Relaxed crystal structures

NaAgCo2O4 (P-3m1), relaxed in r2SCAN+U:
{"group": "P-3m1", "cell": {"a": 2.873, "c": 11.309}, "sites": [["Ag", "1a", 0, 0, 0], ["Na", "1b", 0, 0, 0.5], ["Co", "2d", "1/3", "2/3", 0.2704], ["O", "2c", 0, 0, 0.186], ["O", "2d", "2/3", "1/3", 0.3586]]}

CsCoMn2O6 (P-31m), relaxed in r2SCAN+U:
{"group": "P-31m", "cell": {"a": 4.919, "c": 7.109}, "sites": [["Co", "1a", 0, 0, 0], ["Cs", "1b", 0, 0, 0.5], ["Mn", "2c", "1/3", "2/3", 0], ["O", "6k", 0.3355, 0, 0.1375]]}

CsCoGe2O6 (P-31m), relaxed in r2SCAN+U:
{"group": "P-31m", "cell": {"a": 4.93, "c": 7.142}, "sites": [["Co", "1a", 0, 0, 0], ["Cs", "1b", 0, 0, 0.5], ["Ge", "2c", "1/3", "2/3", 0], ["O", "6k", 0.3356, 0, 0.1367]]}

GeO2 (P-3m1), relaxed in r2SCAN+U:
{"group": "P-3m1", "cell": {"a": 2.865, "c": 4.828}, "sites": [["Ge", "1a", 0, 0, 0], ["O", "2d", "1/3", "2/3", 0.198]]}

CsCoMn2O6 (P63/mcm), relaxed in r2SCAN+U:
{"group": "P6_3/mcm", "cell": {"a": 4.919, "c": 14.213}, "sites": [["Co", "2b", 0, 0, 0], ["Cs", "2a", 0, 0, 0.25], ["Mn", "4d", "1/3", "2/3", 0], ["O", "12k", 0.3355, 0, 0.0688]]}

BaCo2MnO6 (R-3), relaxed in r2SCAN+U:
{"group": "R-3", "cell": {"a": 4.901, "c": 18.713}, "sites": [["Mn", "3a", 0, 0, 0], ["Ba", "3b", 0, 0, 0.5], ["Co", "6c", 0, 0, 0.3317], ["O", "18f", 0.3306, -0.0019, 0.0532]]}

KCoMn2O6 (C2/m), relaxed in r2SCAN+U:
{"group": "C2/m", "cell": {"a": 13.101, "b": 2.878, "c": 13.124, "beta": 115.61}, "sites": [["K", "4i", 0.4012, 0, 0.807], ["Co", "4i", 0.7, 0, 0.9003], ["Mn", "4i", 0.099, 0, 0.6955], ["Mn", "4i", 0.6488, 0, 0.4838], ["O", "4i", 0.1194, 0, 0.5577], ["O", "4i", 0.0907, 0, 0.8325], ["O", "4i", 0.703, 0, 0.754], ["O", "4i", 0.6958, 0, 0.0411], ["O", "4i", 0.8067, 0, 0.5863], ["O", "4i", 0.5062, 0, 0.3611]]}
